Relaxed structures from a DFT study of interstitial H next to interstitial N in Si (Fd-3m)

They can include metastable forms, forms that only their symmetry keeps from distorting, and reference structures, such as a clean host or a free molecule. Many lattices were held, and may come from another functional. Learned potentials proposed many of the starting structures, and made any amorphous part.

A supercell with the defect (1 H, 1 N and 216 Si atoms), relaxed in r2SCAN:
218
Lattice="16.3327 0 0 0 0 16.3327 0 -16.3327 0" pbc="T T T"
Si 0.677 -15.651 0.681
Si 6.117 -15.653 0.687
Si 11.557 -15.647 0.695
Si 3.396 -12.937 0.674
Si 8.842 -12.928 0.684
Si 14.285 -12.917 0.695
Si 0.681 -10.219 0.662
Si 6.123 -10.21 0.677
Si 11.567 -10.203 0.683
Si 3.406 -7.491 0.666
Si 8.847 -7.485 0.677
Si 14.29 -7.48 0.677
Si 0.681 -4.764 0.675
Si 6.13 -4.768 0.667
Si 11.568 -4.763 0.68
Si 3.403 -2.041 0.677
Si 8.822 -2.043 0.708
Si 14.287 -2.039 0.683
Si 4.755 -14.293 2.043
Si 15.65 -14.288 2.043
Si 2.038 -11.575 2.033
Si 7.482 -11.568 2.042
Si 15.648 -8.872 2.009
Si 4.764 -8.849 2.035
Si 10.207 -8.844 2.042
Si 2.046 -6.134 2.023
Si 7.489 -6.124 2.036
Si 12.928 -6.121 2.04
Si 4.776 -3.405 2.024
Si 10.212 -3.4 2.044
Si 15.653 -3.404 2.037
Si 2.041 -0.681 2.038
Si 12.929 -0.677 2.045
Si 10.201 -14.285 2.052
Si 12.924 -11.562 2.052
Si 7.477 -0.677 2.055
Si 0.692 -7.537 3.349
Si 3.395 -15.655 3.408
Si 8.848 -15.654 3.411
Si 14.292 -15.652 3.405
Si 0.678 -12.93 3.404
Si 6.123 -12.936 3.4
Si 11.567 -12.93 3.411
Si 3.407 -10.222 3.39
Si 8.847 -10.209 3.402
Si 14.29 -10.204 3.404
Si 6.131 -7.491 3.394
Si 11.57 -7.484 3.402
Si 3.422 -4.776 3.374
Si 8.853 -4.765 3.398
Si 14.293 -4.765 3.398
Si 0.684 -2.047 3.397
Si 6.129 -2.048 3.397
Si 11.575 -2.042 3.408
Si 2.048 -8.866 4.746
Si 15.649 -6.203 4.681
Si 2.064 -3.421 4.728
Si 4.777 -0.686 4.745
Si 2.03 -14.293 4.773
Si 7.483 -14.293 4.765
Si 12.933 -14.293 4.769
Si 4.765 -11.577 4.759
Si 10.206 -11.569 4.766
Si 15.649 -11.568 4.763
Si 7.49 -8.848 4.761
Si 12.927 -8.844 4.765
Si 4.774 -6.132 4.753
Si 10.214 -6.121 4.763
Si 7.498 -3.402 4.757
Si 12.945 -3.393 4.773
Si 10.219 -0.678 4.771
Si 15.657 -0.684 4.76
Si 0.736 -4.908 5.984
Si 0.667 -15.658 6.136
Si 6.121 -15.656 6.125
Si 11.593 -15.667 6.141
Si 3.399 -12.932 6.125
Si 8.849 -12.938 6.124
Si 14.291 -12.929 6.129
Si 0.681 -10.21 6.12
Si 6.135 -10.223 6.117
Si 11.568 -10.207 6.124
Si 3.427 -7.519 6.105
Si 8.854 -7.486 6.12
Si 14.292 -7.486 6.122
Si 6.144 -4.773 6.11
Si 11.574 -4.755 6.124
Si 3.437 -2.063 6.09
Si 14.334 -2.055 6.14
Si 8.852 -2.04 6.126
Si 15.739 -3.571 7.296
Si 2.095 -0.682 7.431
Si 4.761 -14.292 7.486
Si 10.212 -14.295 7.486
Si 15.642 -14.284 7.507
Si 2.042 -11.566 7.485
Si 7.492 -11.574 7.484
Si 12.925 -11.565 7.488
Si 4.782 -8.866 7.478
Si 10.213 -8.841 7.485
Si 15.653 -8.847 7.481
Si 2.072 -6.169 7.46
Si 7.499 -6.127 7.482
Si 12.939 -6.107 7.486
Si 4.789 -3.417 7.469
Si 10.217 -3.394 7.49
Si 7.488 -0.679 7.484
Si 12.968 -0.677 7.521
Si 0.907 -2.319 8.581
Si 3.403 -15.659 8.847
Si 8.844 -15.648 8.848
Si 0.677 -12.921 8.849
Si 6.123 -12.929 8.845
Si 11.514 -12.878 8.848
Si 3.405 -10.208 8.844
Si 8.837 -10.194 8.843
Si 14.288 -10.203 8.846
Si 0.687 -7.49 8.838
Si 6.151 -7.51 8.836
Si 11.575 -7.476 8.844
Si 3.481 -4.842 8.814
Si 8.853 -4.76 8.845
Si 14.328 -4.747 8.826
Si 6.129 -2.045 8.842
Si 14.19 -15.518 8.898
Si 11.572 -2.028 8.857
H 15.178 -2.417 9.449
N 15.922 -1.721 9.48
Si 2.035 -14.289 10.202
Si 7.483 -14.285 10.208
Si 12.836 -14.196 10.24
Si 4.763 -11.568 10.206
Si 15.646 -11.562 10.21
Si 10.176 -11.534 10.215
Si 2.043 -8.847 10.204
Si 7.492 -8.848 10.209
Si 12.931 -8.838 10.207
Si 4.806 -6.169 10.202
Si 10.215 -6.116 10.207
Si 15.663 -6.119 10.195
Si 2.158 -3.489 10.163
Si 7.489 -3.402 10.206
Si 12.944 -3.363 10.227
Si 4.771 -0.681 10.203
Si 10.202 -0.67 10.214
Si 15.37 -0.441 10.466
Si 0.678 -4.727 11.536
Si 3.409 -2.049 11.549
Si 6.125 -15.65 11.567
Si 0.682 -15.605 11.616
Si 11.523 -15.621 11.593
Si 3.4 -12.931 11.564
Si 8.824 -12.91 11.574
Si 14.272 -12.901 11.582
Si 0.679 -10.204 11.568
Si 6.115 -10.198 11.567
Si 11.562 -10.192 11.57
Si 3.395 -7.478 11.565
Si 8.849 -7.479 11.567
Si 14.297 -7.476 11.562
Si 6.126 -4.766 11.564
Si 11.583 -4.753 11.566
Si 8.844 -2.038 11.571
Si 14.132 -1.957 11.748
Si 4.76 -14.291 12.927
Si 10.172 -14.265 12.948
Si 2.036 -11.571 12.926
Si 7.468 -11.555 12.935
Si 12.918 -11.545 12.943
Si 4.752 -8.841 12.927
Si 10.205 -8.837 12.932
Si 15.651 -8.84 12.927
Si 2.025 -6.099 12.913
Si 7.485 -6.123 12.927
Si 12.936 -6.118 12.928
Si 4.764 -3.4 12.925
Si 10.205 -3.398 12.93
Si 15.637 -3.36 12.916
Si 2.038 -0.693 12.92
Si 7.483 -0.677 12.932
Si 15.626 -14.262 12.955
Si 12.79 -0.628 13.06
Si 3.4 -15.66 14.281
Si 8.825 -15.644 14.306
Si 14.267 -15.631 14.322
Si 0.67 -12.919 14.301
Si 6.114 -12.927 14.293
Si 11.558 -12.918 14.299
Si 3.397 -10.209 14.286
Si 8.843 -10.202 14.291
Si 14.287 -10.193 14.296
Si 0.679 -7.474 14.281
Si 6.122 -7.486 14.285
Si 11.57 -7.478 14.29
Si 3.398 -4.759 14.283
Si 8.846 -4.764 14.287
Si 14.296 -4.747 14.28
Si 0.675 -2.035 14.294
Si 6.124 -2.043 14.29
Si 11.49 -2.042 14.366
Si 2.036 -14.296 15.643
Si 2.037 -8.844 15.64
Si 4.762 -6.124 15.641
Si 10.208 -6.121 15.65
Si 15.649 -6.116 15.645
Si 2.041 -3.399 15.648
Si 7.489 -3.401 15.649
Si 4.763 -0.68 15.649
Si 7.469 -14.283 15.661
Si 12.915 -14.269 15.676
Si 4.755 -11.568 15.652
Si 10.2 -11.56 15.658
Si 15.643 -11.565 15.651
Si 7.482 -8.843 15.65
Si 12.926 -8.837 15.654
Si 12.925 -3.397 15.654
Si 10.158 -0.668 15.7
Si 15.645 -0.674 15.655
